Relaxed surfaces of Th5GeSe4 (I4/m)

Miller indices refer to the conventional cell with roughly a = 9.5 Å, c = 6.0 Å. A slab's termination, or an adsorbate's site, needn't be the most stable one. Unless it was free, the lattice is the bulk crystal's, which may come from another functional.

A (001) slab (3 Ge, 12 Se and 15 Th atoms), relaxed in RPBE:
30
Lattice="9.5157 0 0 0 9.5157 0 0 0 21.6233" pbc="T T F"
Ge 0 0 7.545
Se 3.806 1.903 7.602
Se 7.613 3.806 7.602
Se 1.903 5.71 7.602
Se 5.71 7.613 7.602
Th 6.719 0.933 8.003
Th 0.933 2.796 8.003
Th 4.758 4.758 8.006
Th 8.582 6.719 8.003
Th 2.796 8.582 8.003
Th 0 0 10.812
Se 6.661 0.965 10.812
Th 3.815 1.911 10.812
Se 0.965 2.854 10.812
Th 7.605 3.815 10.812
Ge 4.758 4.758 10.812
Th 1.911 5.701 10.812
Se 8.55 6.661 10.812
Th 5.701 7.605 10.812
Se 2.854 8.55 10.812
Th 6.719 0.933 13.62
Th 0.933 2.796 13.62
Th 4.758 4.758 13.618
Th 8.582 6.719 13.62
Th 2.796 8.582 13.62
Se 3.806 1.903 14.021
Se 7.613 3.806 14.021
Se 1.903 5.71 14.021
Se 5.71 7.613 14.021
Ge 0 0 14.079

A (001) slab with N added as an adsorbate (3 Ge, 1 N, 12 Se and 15 Th atoms), relaxed in RPBE with the first 20 atoms held:
31
Lattice="9.5157 0 0 0 9.5157 0 0 0 21.6233" pbc="T T F"
Ge 0 0 6.295
Se 3.806 1.903 6.352
Se 7.613 3.806 6.352
Se 1.903 5.71 6.352
Se 5.71 7.613 6.352
Th 6.719 0.933 6.753
Th 0.933 2.796 6.753
Th 4.758 4.758 6.756
Th 8.582 6.719 6.753
Th 2.796 8.582 6.753
Th 0 0 9.562
Se 6.661 0.965 9.562
Th 3.815 1.911 9.562
Se 0.965 2.854 9.562
Th 7.605 3.815 9.562
Ge 4.758 4.758 9.562
Th 1.911 5.701 9.562
Se 8.55 6.661 9.562
Th 5.701 7.605 9.562
Se 2.854 8.55 9.562
Th 4.682 4.84 12.361
Th 8.55 6.658 12.358
Th 2.937 8.471 12.365
Th 6.969 0.954 12.5
Th 0.787 2.659 12.495
Se 3.853 1.887 12.705
Se 7.48 3.939 12.658
Se 1.838 5.629 12.76
Se 5.766 7.631 12.799
Ge 0.184 9.261 12.853
N 8.851 1.4 13.576

A (310) slab with N added as an adsorbate (3 Ge, 1 N, 12 Se and 15 Th atoms), relaxed in RPBE with the first 20 atoms held:
31
Lattice="6.0033 0 0 3.0016 15.0456 0 0 0 21.7048" pbc="T T F"
Se 6.003 9.025 6.335
Ge 6.003 3.014 6.367
Se 3.002 6.036 6.355
Se 3.002 12.03 6.388
Se 6.003 15.04 6.445
Th 6.003 0.062 6.779
Th 3.002 3.03 6.762
Th 6.003 5.98 6.792
Th 3.002 9.025 6.819
Th 6.003 12.009 6.785
Se 3.002 3.032 9.589
Th 6.003 2.992 9.611
Th 3.002 6.035 9.594
Se 6.003 5.995 9.616
Se 3.002 9.043 9.623
Th 6.003 9.029 9.565
Th 3.002 12.036 9.602
Ge 6.003 12.036 9.602
Se 3.002 15.03 9.582
Th 6.003 15.044 9.639
Th 3.074 9.151 12.41
Th 6.03 12.098 12.42
Th 8.917 14.976 12.371
Th 2.797 3.23 12.523
Th 6.313 5.952 12.546
Se 5.772 2.869 12.745
Se 6.087 9.07 12.75
Se 2.917 0.065 12.834
Ge 3.315 6.224 12.788
Se 3.033 12.079 12.886
N 1.973 4.958 13.602

A (310) slab with N added as an adsorbate (3 Ge, 1 N, 12 Se and 15 Th atoms), relaxed in RPBE with the first 20 atoms held:
31
Lattice="6.0033 0 0 3.0016 15.0456 0 0 0 21.7048" pbc="T T F"
Se 6.003 9.025 6.335
Ge 6.003 3.014 6.367
Se 3.002 6.036 6.355
Se 3.002 12.03 6.388
Se 6.003 15.04 6.445
Th 6.003 0.062 6.779
Th 3.002 3.03 6.762
Th 6.003 5.98 6.792
Th 3.002 9.025 6.819
Th 6.003 12.009 6.785
Se 3.002 3.032 9.589
Th 6.003 2.992 9.611
Th 3.002 6.035 9.594
Se 6.003 5.995 9.616
Se 3.002 9.043 9.623
Th 6.003 9.029 9.565
Th 3.002 12.036 9.602
Ge 6.003 12.036 9.602
Se 3.002 15.03 9.582
Th 6.003 15.044 9.639
Th 6.202 6.137 12.434
Th 3.062 8.99 12.425
Th 5.843 11.936 12.398
Se 6.47 3.229 12.544
Se 5.548 14.824 12.585
Th 5.577 0.204 12.685
Th 3.418 2.954 12.706
Ge 3.211 6.039 12.82
Se 6.058 9.041 12.841
Se 2.837 12.068 12.805
N 4.501 1.543 13.886

A (310) slab (3 Ge, 12 Se and 15 Th atoms), relaxed in RPBE with the first 20 atoms held:
30
Lattice="6.0033 0 0 3.0016 15.0456 0 0 0 21.7048" pbc="T T F"
Se 6.003 9.025 6.335
Ge 6.003 3.014 6.367
Se 3.002 6.036 6.355
Se 3.002 12.03 6.388
Se 6.003 15.04 6.445
Th 6.003 0.062 6.779
Th 3.002 3.03 6.762
Th 6.003 5.98 6.792
Th 3.002 9.025 6.819
Th 6.003 12.009 6.785
Se 3.002 3.032 9.589
Th 6.003 2.992 9.611
Th 3.002 6.035 9.594
Se 6.003 5.995 9.616
Se 3.002 9.043 9.623
Th 6.003 9.029 9.565
Th 3.002 12.036 9.602
Ge 6.003 12.036 9.602
Se 3.002 15.03 9.582
Th 6.003 15.044 9.639
Th 3 3.05 12.409
Th 6.002 5.987 12.441
Th 2.998 8.961 12.421
Th 5.997 12.06 12.414
Th 8.995 15.04 12.382
Ge 3.001 6.013 12.85
Se 6 9.025 12.763
Se 2.995 12.037 12.825
Se 2.992 0.002 12.871
Se 6.001 2.981 12.861
